Relaxed structures from a DFT study of these cases:
- a Ga dangling bond (backed by two As and one O) with added H near the interface of Al2O3 on cation-terminated In0.5Ga0.5As(001)
- a Ga dangling bond (backed by two As and one O) near the interface of Al2O3 on cation-terminated In0.5Ga0.5As(001)

They can include metastable forms and reference structures, such as a clean host or a free molecule. Learned potentials proposed many of the starting structures, and made any amorphous part.

A periodic cell (Al58As48Ga28H3In28O98, charge +1), relaxed in r2SCAN:
263
Lattice="11.849 0 0 0 11.7451 0 0.4268 0.5867 31.418" pbc="T T T"
In 0.482 0.105 0.045
In 6.555 5.617 0.005
Ga 9.122 3.127 0.093
O 7.898 10.59 0.126
Ga 2.683 3.291 0.215
In 11.458 6.6 0.263
In 6.156 0.059 0.445
Ga 8.999 9.271 0.837
Ga 2.935 9.163 0.853
As 4.412 4.721 1.495
As 7.677 1.803 1.652
As 10.287 4.707 1.654
As 7.565 7.457 1.733
As 1.714 1.653 1.814
As 1.576 7.457 1.823
As 10.576 10.772 1.874
As 4.453 10.624 2
In 0.09 3.215 3.092
In 5.957 3.265 3.059
Ga 9.052 0.359 3.205
Ga 3.139 6.06 3.157
Ga 8.915 6.069 3.231
In 6.035 8.955 3.26
In 0.111 9.108 3.299
Ga 3.037 0.34 3.382
As 1.723 4.628 4.622
As 7.674 10.529 4.608
As 4.493 1.797 4.705
As 10.352 1.835 4.686
As 7.556 4.621 4.685
As 4.372 7.565 4.696
As 10.33 7.566 4.668
As 1.717 10.536 4.781
In 6.074 0.242 6.096
In 11.915 0.304 6.135
Ga 3.072 3.212 6.137
In 0.13 6.117 6.1
In 6.012 6.135 6.148
Ga 8.994 9.069 6.115
Ga 8.977 3.224 6.152
Ga 3.057 9.036 6.174
As 1.699 1.749 7.612
As 7.649 1.717 7.605
As 4.403 4.685 7.634
As 10.366 4.678 7.612
As 1.681 7.593 7.635
As 7.622 7.618 7.605
As 4.468 10.495 7.565
As 10.34 10.545 7.6
In 6.098 3.271 9.017
Ga 3.025 11.906 8.958
Ga 8.997 0.256 9.081
In 11.928 3.182 9.098
Ga 3.079 6.171 9.09
Ga 9.006 6.16 9.056
In 6.037 9.072 9.098
In 11.92 9.078 9.077
As 4.653 1.478 10.291
As 1.637 4.753 10.546
As 1.668 10.561 10.536
As 10.335 1.73 10.578
As 7.641 4.72 10.557
As 4.429 7.607 10.573
As 10.348 7.6 10.567
As 7.66 10.516 10.563
H 3.7 2.309 11.165
In 11.929 0.268 12.05
Ga 9.001 3.254 12.018
Ga 8.989 9.046 12.035
Ga 3.009 9.065 11.973
In 6.142 0.238 12.083
In 6.068 6.194 12.056
In 11.917 6.195 12.112
Ga 2.747 3.584 12.337
As 4.391 10.531 13.367
As 1.613 1.823 13.539
As 7.64 1.85 13.505
As 10.325 10.509 13.503
As 10.359 4.665 13.565
As 4.461 4.755 13.57
As 7.66 7.618 13.588
As 1.671 7.684 13.565
Ga 3.102 0.304 14.78
Ga 9.002 0.32 14.902
In 5.995 9.173 14.913
Ga 3.054 6.208 15.002
In 5.982 3.201 15.059
Ga 9.022 6.101 15.084
In 11.807 9.024 15.09
In 11.899 3.26 15.177
As 1.614 10.739 16.21
As 7.47 10.8 16.314
As 4.506 1.491 16.362
As 4.518 7.619 16.422
As 10.369 1.588 16.528
As 7.659 4.573 16.543
As 1.776 4.751 16.511
As 10.388 7.465 16.699
Ga 2.908 9.104 17.427
Ga 8.77 9.147 17.509
Ga 3.079 2.943 17.644
In 6.435 6.47 17.82
In 0.447 0.5 18.048
Ga 8.888 2.842 18.03
O 1.533 8.046 18.152
In 6.106 0.41 18.317
In 0.516 6.225 18.346
O 7.392 8.197 18.396
O 1.628 2.155 18.583
O 7.871 1.514 18.936
O 4.359 3.358 18.94
H 9.658 3.744 19.028
O 2.821 10.067 19.097
O 8.764 10.202 19.124
O 3.385 6.043 19.51
O 4.35 0.727 19.597
Al 1.37 9.02 19.6
O 5.749 10.281 19.674
O 0.751 4.645 19.775
Al 4.598 4.862 19.794
O 6.09 5.853 19.798
Al 7.245 9.326 19.775
O 11.514 9.356 19.832
O 11.691 11.782 19.969
Al 1.174 2.976 20.081
Al 10.214 10.669 20.138
Al 4.061 10.816 20.157
O 11.821 6.977 20.471
Al 4.404 2.267 20.584
Al 8.044 1.492 20.762
O 11.487 2.522 20.816
O 6.304 2.22 20.899
O 2.296 8.34 20.945
Al 3.126 6.831 21.002
O 9.606 0.509 21.121
O 2.63 2.946 21.086
O 7.223 8.231 21.2
Al 0.488 5.531 21.265
Al 11.032 8.36 21.339
O 4.782 4.04 21.375
Al 6.231 6.732 21.372
O 9.613 9.559 21.411
O 8.596 3.114 21.505
Al 11.453 0.873 21.655
O 3.229 10.629 21.804
Al 10.324 3.304 21.948
Al 6.74 3.703 21.917
O 7.373 11.933 21.917
O 2.156 5.676 21.996
O 4.581 6.94 21.987
O 4.336 1.207 22.169
O 10.988 4.925 22.242
O 1.286 0.936 22.388
Al 3.1 4.091 22.439
O 6.956 5.452 22.364
O 9.929 7.407 22.468
Al 8.526 8.567 22.5
O 0.371 9.067 22.517
Al 2.19 9.258 22.474
Al 6.015 1.095 22.616
Al 9.009 11.5 22.813
Al 2.907 12.113 22.824
O 10.892 11.45 23.037
O 11.045 2.313 23.238
O 6.547 2.704 23.363
Al 10.304 6.048 23.501
O 1.636 3.755 23.605
O 2.915 8.104 23.635
O 4.193 4.752 23.7
O 8.582 9.974 23.675
Al 1.084 2.065 23.798
Al 3.842 6.563 23.813
O 7.641 7.695 23.831
Al 11.839 10.231 23.821
O 8.861 1.179 23.948
Al 7.287 6.001 24.057
O 1.826 10.339 24.069
O 8.975 5.184 24.241
O 6.197 0.463 24.376
O 2.833 1.292 24.36
O 11.79 6.369 24.437
Al 7.355 1.783 24.611
Al 1.217 5.114 24.73
O 5.33 6.813 24.724
Al 10.345 1.672 24.894
Al 8.208 8.94 25.099
Al 2.437 8.985 25.1
O 12.125 1.449 25.232
Al 5.074 4.624 25.24
O 11.052 9.552 25.235
O 6.83 4.777 25.251
O 2.667 5.945 25.253
O 6.388 9.541 25.391
O 9.507 7.559 25.55
Al 8.569 4.137 25.705
Al 11.439 7.77 25.706
O 10.269 3.352 25.771
Al 6.106 11.219 25.849
Al 3.726 1.449 25.887
Al 5.432 8.156 25.893
O 4.666 3.006 25.966
O 7.859 2.518 26.079
O 1.279 8.313 26.216
O 3.764 8.75 26.217
O 9.779 0.49 26.264
O 1.07 4.299 26.307
O 4.599 11.787 26.541
O 8.623 9.692 26.699
Al 10.315 10.5 26.699
Al 0.77 1.041 26.841
O 4.569 5.344 26.899
Al 2.656 5.098 27.02
O 11.174 6.557 27.047
O 2.425 1.48 27.125
Al 11.449 3.659 27.082
Al 9.41 6.639 27.051
O 6.605 7.461 27.078
O 12.126 11.167 27.06
O 6.974 12.042 27.2
O 8.763 5.026 27.255
Al 8.49 1.26 27.361
Al 2.632 8.086 27.596
Al 4.895 3.649 27.736
O 11.58 2.064 27.867
O 1.952 6.443 27.983
Al 7.66 8.821 28.034
Al 5.634 6.317 28.121
O 3.14 3.8 28.209
O 10.849 9.439 28.209
Al 12.141 6.195 28.443
O 4.198 7.546 28.404
O 6.086 9.699 28.442
Al 5.443 12.089 28.351
O 4.947 2.077 28.469
O 8.855 2.644 28.544
O 6.307 4.597 28.473
O 8.893 7.448 28.464
Al 12.236 10.408 28.618
Al 8.053 4.199 28.716
O 11.775 4.486 28.683
O 1.984 9.514 28.689
Al 3.114 1.942 28.756
O 9.259 12.025 28.807
O 3.739 11.89 29.148
Al 10.563 1.415 29.215
Al 5.22 8.551 29.429
Al 10.019 8.46 29.456
O 8.461 9.48 29.527
O 6.214 7.1 29.741
O 11.46 7.171 29.676
O 11.765 11.768 29.714
Al 3.048 10.461 29.76
Al 8.097 11.14 29.781
O 6.544 12.015 29.827
O 1.751 2.124 29.918
Al 0.66 3.525 30.011
O 8.355 4.733 30.432
O 10.916 2.668 30.57
O 4.203 9.367 30.585
H 4.161 3.235 30.675
O 1.51 4.638 31.065
O 10.487 8.802 31.178
O 2.158 10.767 31.247

A periodic cell (Al58As48Ga28H3In28O98, net moment 1 μB), relaxed in r2SCAN:
263
Lattice="11.849 0 0 0 11.7451 0 0.4268 0.5867 31.418" pbc="T T T"
In 6.557 5.644 0.012
In 0.481 0.128 0.053
Ga 9.124 3.149 0.094
O 7.909 10.614 0.118
Ga 2.683 3.344 0.213
In 11.473 6.623 0.257
In 6.169 0.087 0.441
Ga 9.011 9.297 0.835
Ga 2.941 9.197 0.858
As 4.414 4.765 1.503
As 10.301 4.731 1.64
As 7.682 1.831 1.653
As 7.573 7.489 1.727
As 1.708 1.71 1.795
As 1.582 7.493 1.825
As 10.577 10.802 1.879
As 4.461 10.662 1.992
In 0.084 3.244 3.115
In 5.96 3.298 3.065
Ga 9.056 0.39 3.221
Ga 3.151 6.116 3.176
Ga 8.936 6.098 3.213
In 6.045 8.993 3.26
In 0.117 9.141 3.308
Ga 3.045 0.406 3.352
As 1.732 4.666 4.617
As 7.674 10.565 4.619
As 4.499 1.829 4.701
As 10.348 1.864 4.71
As 7.588 4.65 4.657
As 4.383 7.63 4.712
As 10.333 7.593 4.662
As 1.72 10.621 4.738
In 6.075 0.28 6.12
Ga 3.084 3.258 6.135
In 0.144 6.158 6.099
In 6.057 6.17 6.114
Ga 9.001 9.096 6.121
In 11.93 0.341 6.16
Ga 8.962 3.254 6.178
Ga 3.073 9.173 6.151
As 1.687 7.722 7.542
As 1.718 1.793 7.622
As 7.623 1.753 7.641
As 4.479 4.704 7.576
As 10.369 4.716 7.61
As 7.626 7.652 7.608
As 4.459 10.592 7.622
As 10.34 10.568 7.606
Ga 3.183 6.326 8.877
Ga 8.953 0.241 9.094
Ga 3.069 0.302 9.079
In 11.844 3.125 9.079
In 6.024 3.238 9.103
Ga 9 6.179 9.067
In 6.024 9.103 9.101
In 11.932 9.109 9.086
H 2.185 5.353 9.834
As 7.644 4.715 10.548
As 1.677 10.585 10.539
As 10.294 1.67 10.586
As 4.422 1.761 10.566
As 4.449 7.61 10.56
As 10.36 7.609 10.569
As 7.614 10.536 10.585
As 1.323 4.354 10.945
In 6.047 0.307 12.034
Ga 8.982 3.228 12.017
Ga 8.964 9.043 12.032
Ga 3.013 9.06 11.951
In 11.936 0.255 12.084
Ga 3.051 3.13 12.11
In 6.048 6.147 12.062
In 11.843 6.187 12.206
As 4.397 10.501 13.363
As 7.624 1.814 13.502
As 4.419 4.659 13.494
As 10.314 10.48 13.506
As 1.658 1.752 13.564
As 10.301 4.629 13.612
As 7.653 7.579 13.581
As 1.68 7.665 13.554
Ga 3.075 11.961 14.801
Ga 8.992 0.292 14.896
Ga 3.052 6.122 14.937
In 5.997 9.14 14.891
In 5.965 3.194 15.025
In 11.931 3.214 15.125
Ga 8.969 6.049 15.111
In 11.801 8.988 15.081
As 1.598 10.675 16.247
As 4.5 1.46 16.346
As 7.461 10.768 16.309
As 4.502 7.568 16.375
As 10.366 1.578 16.509
As 1.77 4.715 16.494
As 7.611 4.535 16.575
As 10.366 7.431 16.693
Ga 2.904 9.037 17.424
Ga 8.761 9.121 17.504
Ga 3.077 2.911 17.63
In 6.401 6.46 17.81
In 0.427 0.487 18.033
Ga 8.88 2.823 18.015
O 1.533 7.989 18.169
In 6.09 0.402 18.29
In 0.479 6.191 18.308
O 7.38 8.174 18.397
O 1.625 2.13 18.584
O 7.862 1.495 18.933
O 4.347 3.336 18.944
H 9.66 3.708 19.024
O 2.83 10.015 19.098
O 8.761 10.176 19.126
O 3.396 6.031 19.51
O 4.338 0.707 19.603
Al 1.365 8.985 19.596
O 5.743 10.263 19.677
O 0.749 4.635 19.766
Al 4.6 4.842 19.787
O 6.089 5.837 19.803
Al 7.236 9.311 19.765
O 11.514 9.344 19.835
O 11.683 11.769 19.967
Al 1.172 2.964 20.071
Al 10.21 10.653 20.131
Al 4.056 10.792 20.148
O 11.809 6.968 20.476
Al 4.394 2.251 20.577
Al 8.037 1.48 20.752
O 11.487 2.511 20.815
O 6.297 2.209 20.899
Al 3.127 6.82 20.995
O 2.284 8.321 20.956
O 9.601 0.501 21.119
O 2.622 2.937 21.087
O 7.221 8.223 21.2
Al 0.489 5.523 21.252
Al 11.029 8.351 21.34
O 4.778 4.03 21.375
Al 6.226 6.724 21.366
O 9.616 9.555 21.418
O 8.591 3.106 21.5
Al 11.45 0.858 21.64
O 3.22 10.621 21.803
Al 10.321 3.294 21.939
Al 6.734 3.697 21.908
O 7.369 11.929 21.919
O 2.155 5.668 21.992
O 4.578 6.939 21.989
O 4.33 1.204 22.173
O 10.989 4.915 22.233
O 1.278 0.928 22.387
Al 3.1 4.084 22.435
O 6.956 5.446 22.361
O 9.921 7.4 22.471
Al 8.52 8.563 22.498
O 0.364 9.061 22.524
Al 2.183 9.253 22.472
Al 6.011 1.095 22.608
Al 9.005 11.498 22.808
Al 2.901 12.107 22.82
O 10.887 11.451 23.037
O 11.04 2.319 23.241
O 6.545 2.704 23.359
Al 10.309 6.037 23.488
O 1.635 3.751 23.605
O 2.909 8.105 23.638
O 4.188 4.755 23.696
O 8.575 9.971 23.674
Al 1.075 2.064 23.79
Al 3.835 6.564 23.802
O 7.63 7.693 23.833
Al 11.834 10.232 23.819
O 8.858 1.177 23.946
Al 7.303 5.993 24.046
O 1.819 10.34 24.07
O 8.981 5.18 24.237
O 6.193 0.465 24.374
O 2.827 1.291 24.357
O 11.785 6.366 24.434
Al 7.352 1.784 24.604
Al 1.213 5.111 24.725
O 5.309 6.81 24.734
Al 10.341 1.674 24.89
Al 8.199 8.941 25.098
Al 2.43 8.988 25.1
O 12.12 1.451 25.229
Al 5.07 4.653 25.239
O 6.83 4.787 25.25
O 11.047 9.556 25.236
O 2.661 5.943 25.251
O 6.378 9.544 25.389
O 9.498 7.564 25.552
Al 8.566 4.14 25.706
Al 11.431 7.772 25.702
O 10.264 3.354 25.773
Al 6.102 11.225 25.848
Al 3.723 1.463 25.879
Al 5.422 8.159 25.893
O 4.66 3.026 25.961
O 7.854 2.522 26.072
O 1.272 8.316 26.214
O 3.755 8.759 26.219
O 9.775 0.495 26.262
O 1.063 4.303 26.305
O 4.597 11.802 26.537
O 8.615 9.699 26.695
Al 10.31 10.506 26.696
Al 0.768 1.048 26.837
O 4.564 5.36 26.904
Al 2.649 5.106 27.015
O 11.168 6.565 27.045
O 2.423 1.49 27.119
Al 11.444 3.664 27.081
Al 9.404 6.648 27.053
O 6.598 7.471 27.079
O 12.124 11.174 27.059
O 6.973 12.049 27.197
O 8.756 5.035 27.253
Al 8.487 1.27 27.359
Al 2.625 8.096 27.599
Al 4.89 3.662 27.732
O 11.576 2.069 27.863
O 1.946 6.45 27.981
Al 7.652 8.832 28.034
Al 5.627 6.33 28.127
O 3.134 3.809 28.201
O 10.842 9.452 28.206
Al 5.44 12.101 28.348
Al 12.134 6.203 28.443
O 4.19 7.559 28.409
O 6.077 9.711 28.437
O 4.944 2.09 28.464
O 8.84 2.656 28.54
O 6.301 4.61 28.473
O 8.887 7.46 28.465
Al 12.23 10.418 28.62
Al 8.046 4.213 28.719
O 11.766 4.494 28.677
O 1.978 9.524 28.691
Al 3.109 1.955 28.751
O 9.261 12.038 28.803
O 3.735 11.902 29.14
Al 10.57 1.42 29.219
Al 5.214 8.567 29.429
Al 10.015 8.473 29.456
O 8.454 9.494 29.523
O 6.211 7.118 29.74
O 11.455 7.184 29.67
O 11.767 11.779 29.715
Al 3.043 10.477 29.76
Al 8.098 11.156 29.778
O 6.545 12.028 29.822
O 1.748 2.14 29.911
Al 0.66 3.543 30.008
O 8.354 4.753 30.429
O 10.916 2.683 30.564
O 4.199 9.386 30.583
H 4.158 3.296 30.664
O 1.51 4.679 31.035
O 10.497 8.83 31.169
O 2.158 10.793 31.246

A periodic cell (Al58As48Ga28H3In28O98, charge -1), relaxed in r2SCAN:
263
Lattice="11.849 0 0 0 11.7451 0 0.4268 0.5867 31.418" pbc="T T T"
In 6.538 5.643 0.027
In 0.477 0.111 0.079
Ga 9.102 3.14 0.098
O 7.892 10.601 0.132
Ga 2.683 3.315 0.246
In 11.438 6.622 0.279
In 6.146 0.07 0.459
Ga 2.92 9.168 0.864
Ga 8.987 9.282 0.863
As 4.4 4.75 1.509
As 7.665 1.819 1.657
As 10.271 4.717 1.65
As 1.696 1.681 1.826
As 1.559 7.472 1.835
As 7.549 7.476 1.754
As 10.563 10.784 1.89
As 4.439 10.631 1.997
In 0.066 3.239 3.127
In 5.944 3.283 3.081
Ga 9.039 0.374 3.234
Ga 3.128 6.084 3.199
Ga 8.911 6.082 3.249
In 6.011 8.972 3.297
In 0.096 9.123 3.334
Ga 3.024 0.347 3.387
As 1.687 4.664 4.633
As 7.651 10.551 4.627
As 4.482 1.796 4.697
As 10.329 1.853 4.711
As 7.546 4.641 4.69
As 4.331 7.617 4.731
As 10.32 7.572 4.684
As 1.707 10.562 4.789
In 6.058 0.264 6.145
Ga 3.04 3.212 6.115
Ga 8.98 9.081 6.133
In 11.906 0.317 6.164
Ga 8.95 3.241 6.193
In 0.187 6.235 6.178
In 5.996 6.167 6.15
Ga 2.958 9.046 6.27
As 4.445 4.616 7.545
As 1.702 1.756 7.621
As 10.367 4.718 7.586
As 7.61 7.628 7.621
As 10.344 10.535 7.613
As 4.423 10.56 7.607
As 7.643 1.719 7.652
As 1.829 7.49 7.761
In 0.138 9.02 8.994
Ga 9.005 0.249 9.097
Ga 3.067 0.269 9.091
In 6.012 3.208 9.097
In 11.92 3.214 9.07
Ga 9.009 6.155 9.08
In 6.018 9.116 9.088
Ga 3.572 5.64 9.6
H 4.604 4.745 10.498
As 7.643 4.704 10.545
As 1.635 10.566 10.521
As 4.407 1.735 10.566
As 10.356 1.728 10.572
As 1.598 4.648 10.629
As 10.363 7.626 10.55
As 4.451 7.696 10.62
As 7.631 10.546 10.575
In 6.052 0.31 12.018
Ga 3.011 3.207 12.019
Ga 9.006 3.248 11.996
In 6.032 6.158 12.05
Ga 8.972 9.04 12.021
Ga 2.985 9.106 11.972
In 11.94 0.263 12.064
In 11.922 6.181 12.089
As 4.405 10.522 13.375
As 1.663 1.789 13.518
As 7.638 1.828 13.481
As 4.41 4.662 13.494
As 10.316 10.494 13.494
As 10.369 4.65 13.556
As 7.675 7.574 13.579
As 1.679 7.663 13.551
Ga 3.085 12.011 14.774
Ga 8.992 0.303 14.879
Ga 3.063 6.126 14.932
In 6.005 9.129 14.878
In 5.976 3.212 14.999
In 11.942 3.217 15.102
Ga 9.029 6.074 15.068
In 11.812 9.001 15.056
As 1.614 10.698 16.222
As 4.509 1.489 16.338
As 7.464 10.77 16.299
As 4.508 7.571 16.38
As 10.37 1.588 16.497
As 7.654 4.548 16.532
As 1.77 4.722 16.489
As 10.389 7.449 16.687
Ga 2.91 9.055 17.411
Ga 8.766 9.126 17.491
Ga 3.077 2.927 17.621
In 6.426 6.453 17.787
In 0.432 0.495 18.012
Ga 8.886 2.833 17.999
O 1.543 8.002 18.164
In 6.094 0.407 18.265
In 0.488 6.198 18.295
O 7.392 8.172 18.391
O 1.633 2.133 18.584
O 7.862 1.506 18.926
O 4.348 3.343 18.944
H 9.657 3.708 19.025
O 2.831 10.03 19.095
O 8.765 10.177 19.122
O 3.393 6.034 19.512
O 4.352 0.711 19.604
Al 1.374 8.996 19.589
O 5.743 10.256 19.677
O 0.749 4.638 19.765
Al 4.603 4.851 19.782
O 6.094 5.842 19.791
Al 7.239 9.31 19.754
O 11.523 9.348 19.837
O 11.683 11.774 19.953
Al 1.175 2.969 20.066
Al 10.214 10.654 20.121
Al 4.063 10.797 20.143
O 11.813 6.973 20.479
Al 4.398 2.259 20.568
Al 8.04 1.487 20.741
O 11.494 2.513 20.821
O 6.301 2.217 20.899
Al 3.126 6.826 20.994
O 2.289 8.331 20.953
O 9.604 0.505 21.113
O 2.624 2.941 21.087
Al 0.489 5.526 21.248
O 7.226 8.224 21.195
Al 11.035 8.355 21.338
O 4.781 4.038 21.373
Al 6.228 6.727 21.356
O 9.621 9.56 21.416
O 8.595 3.109 21.501
Al 11.456 0.853 21.623
O 3.224 10.63 21.804
Al 10.325 3.295 21.942
Al 6.737 3.703 21.906
O 7.374 11.936 21.915
O 2.156 5.673 21.995
O 4.581 6.942 21.985
O 4.333 1.217 22.172
O 10.989 4.919 22.233
O 1.278 0.932 22.385
Al 3.101 4.088 22.431
O 6.957 5.452 22.358
O 9.923 7.405 22.472
Al 8.523 8.567 22.493
O 0.367 9.062 22.526
Al 2.185 9.26 22.471
Al 6.015 1.102 22.601
Al 9.01 11.501 22.799
Al 2.905 12.12 22.814
O 10.893 11.453 23.028
O 11.04 2.332 23.253
O 6.55 2.709 23.357
Al 10.307 6.038 23.487
O 1.636 3.753 23.605
O 2.91 8.108 23.635
O 4.189 4.757 23.696
O 8.577 9.976 23.669
Al 1.068 2.066 23.789
Al 3.835 6.566 23.8
O 7.633 7.697 23.83
Al 11.834 10.234 23.819
O 8.865 1.174 23.945
Al 7.296 5.999 24.046
O 1.817 10.339 24.073
O 8.977 5.185 24.239
O 6.197 0.467 24.369
O 2.825 1.292 24.357
O 11.781 6.366 24.439
Al 7.359 1.783 24.596
Al 1.21 5.111 24.726
O 5.311 6.818 24.727
Al 10.339 1.681 24.898
Al 8.199 8.946 25.094
Al 2.426 8.986 25.099
O 12.119 1.449 25.231
Al 5.066 4.647 25.24
O 6.825 4.791 25.248
O 2.656 5.947 25.249
O 11.044 9.559 25.236
O 6.376 9.549 25.385
O 9.498 7.569 25.555
Al 8.561 4.145 25.71
Al 11.427 7.772 25.706
O 10.263 3.361 25.783
Al 6.103 11.23 25.846
Al 3.72 1.461 25.881
Al 5.42 8.164 25.892
O 4.655 3.023 25.961
O 7.855 2.524 26.061
O 1.268 8.315 26.213
O 3.752 8.757 26.218
O 9.772 0.499 26.27
O 1.061 4.302 26.306
O 4.596 11.799 26.532
O 8.611 9.704 26.691
Al 10.306 10.508 26.698
Al 0.766 1.046 26.84
O 4.556 5.359 26.898
Al 2.644 5.105 27.018
O 2.421 1.488 27.121
Al 11.444 3.664 27.092
O 11.163 6.564 27.052
Al 9.399 6.653 27.057
O 6.592 7.473 27.077
O 12.122 11.172 27.062
O 6.972 12.052 27.198
O 8.742 5.045 27.254
Al 8.482 1.28 27.368
Al 2.622 8.093 27.599
Al 4.882 3.66 27.734
O 11.57 2.064 27.865
O 1.939 6.45 27.981
Al 7.643 8.841 28.031
Al 5.62 6.332 28.126
O 3.13 3.808 28.203
O 10.837 9.452 28.207
O 4.185 7.554 28.407
O 6.061 9.711 28.427
Al 5.44 12.095 28.354
O 4.938 2.085 28.46
O 8.801 2.668 28.531
O 6.285 4.615 28.473
Al 12.129 6.204 28.454
O 8.879 7.468 28.464
Al 12.231 10.409 28.62
Al 8.029 4.223 28.724
O 11.77 4.492 28.686
O 1.979 9.52 28.687
Al 3.105 1.95 28.759
O 9.262 12.053 28.819
O 3.733 11.896 29.141
Al 10.597 1.396 29.235
Al 5.208 8.565 29.429
Al 10.003 8.478 29.461
O 8.446 9.508 29.511
O 6.209 7.119 29.739
O 11.449 7.19 29.678
O 11.775 11.762 29.721
Al 3.04 10.472 29.765
Al 8.099 11.166 29.794
O 6.539 12.024 29.827
O 1.733 2.124 29.905
Al 0.657 3.533 30.024
O 8.341 4.756 30.43
O 10.908 2.673 30.563
O 4.192 9.375 30.582
H 4.135 3.243 30.681
O 1.514 4.654 31.055
O 10.464 8.822 31.176
O 2.149 10.776 31.245
